Relaxed point defects in MgSnP2 (Pna21)

Each is one defect in a periodic cell, named by the atoms that it adds and removes. Nearby atoms may have rearranged, and its site needn't be the most stable one. Unless it was free, the lattice is the bulk crystal's, which may come from another functional.

Mg in place of one Sn atom (Mg25P48Sn23, charge -2), relaxed in r2SCAN:
96
Lattice="-7.1162 -8.3329 -6.7596 -7.1162 8.3329 -6.7596 14.2324 0 -6.7596" pbc="T T T"
P 0.53 1.021 -17.751
Sn 2.979 -3.11 -16.895
Sn -0.528 -1.001 -16.877
Mg -4.165 1.023 -16.929
Mg 2.876 1.031 -16.923
P -4.093 -3.139 -14.376
P 2.968 -3.115 -14.369
P -7.639 -1.049 -14.369
P -4.187 1.056 -14.359
P 2.998 5.201 -14.369
P -0.572 -1.046 -14.34
P 2.944 1.053 -14.347
P -0.632 3.118 -14.345
Sn 4.169 -5.172 -13.556
Mg -10.062 -0.965 -13.551
Mg 0.594 -3.139 -13.52
Mg -2.957 -1.026 -13.515
Mg 4.18 -1.04 -13.54
Sn 0.554 1.04 -13.536
Sn -6.566 1.056 -13.525
Sn -3.001 3.113 -13.511
Sn 4.117 3.123 -13.525
Mg 0.61 5.193 -13.526
P 0.539 -7.297 -10.993
P -3.027 -5.212 -10.987
P 4.098 -5.198 -11.011
P -6.491 -3.121 -10.982
P 0.618 -3.114 -10.961
P 7.731 -3.135 -10.972
P -10.056 -1.052 -10.974
P -2.947 -1.056 -10.96
P 4.181 -1.055 -10.974
P -6.587 1.029 -10.995
P 0.536 1.032 -11.002
P 7.66 1.028 -10.987
P -10.137 3.124 -10.999
P -3.028 3.13 -10.984
P 4.093 3.138 -10.993
P 0.614 5.215 -10.968
P 7.722 5.224 -10.968
P 4.201 7.274 -10.978
Mg 6.508 -5.26 -10.157
Mg 2.932 1.029 -10.159
Mg -7.748 3.143 -10.155
Mg 6.499 3.142 -10.154
Mg -7.746 -5.197 -10.093
Mg -0.63 -5.2 -10.135
Sn -4.126 -3.128 -10.118
Sn 3.005 -3.13 -10.142
Sn 10.113 -3.126 -10.144
Sn -7.686 -1.064 -10.139
Sn 6.565 -1.067 -10.142
Sn -0.566 -1.046 -10.133
Mg -4.195 1.028 -10.144
Mg 10.065 1.017 -10.136
Mg -0.628 3.13 -10.15
Sn -4.135 5.217 -10.127
Sn 3 5.233 -10.146
Sn -0.565 7.285 -10.134
P -4.187 -7.276 -7.579
P -7.745 -5.204 -7.597
P -0.597 -5.197 -7.585
P -4.092 -3.149 -7.6
P 3.038 -3.124 -7.615
P -7.644 -1.042 -7.61
P -0.539 -1.03 -7.608
P 6.576 -1.029 -7.612
P -4.185 1.059 -7.588
P 2.924 1.053 -7.6
P 10.072 1.067 -7.579
P -7.733 3.109 -7.592
P -0.629 3.102 -7.594
P 6.484 3.103 -7.593
P -4.1 5.217 -7.601
P -7.634 7.287 -7.618
Mg -6.574 -7.274 -6.759
Sn -3.002 -5.279 -6.786
Mg -6.522 -3.185 -6.789
Mg 0.642 -3.129 -6.772
Mg -2.945 -1.04 -6.773
Mg 4.183 -1.018 -6.766
Mg 11.362 -1.04 -6.8
Sn -6.566 1.046 -6.755
Sn 7.698 1.051 -6.763
Sn -3.007 3.131 -6.751
Mg -6.527 5.23 -6.782
Mg 0.628 5.181 -6.773
Sn 0.555 1.048 -6.722
Sn 4.112 3.108 -6.749
P 0.624 -3.12 -4.232
P -2.94 -1.063 -4.226
P 4.177 -1.057 -4.214
P 0.525 1.013 -4.212
P -3.023 3.134 -4.229
Sn -0.578 -1.084 -3.314
Mg 2.931 1.022 -3.318
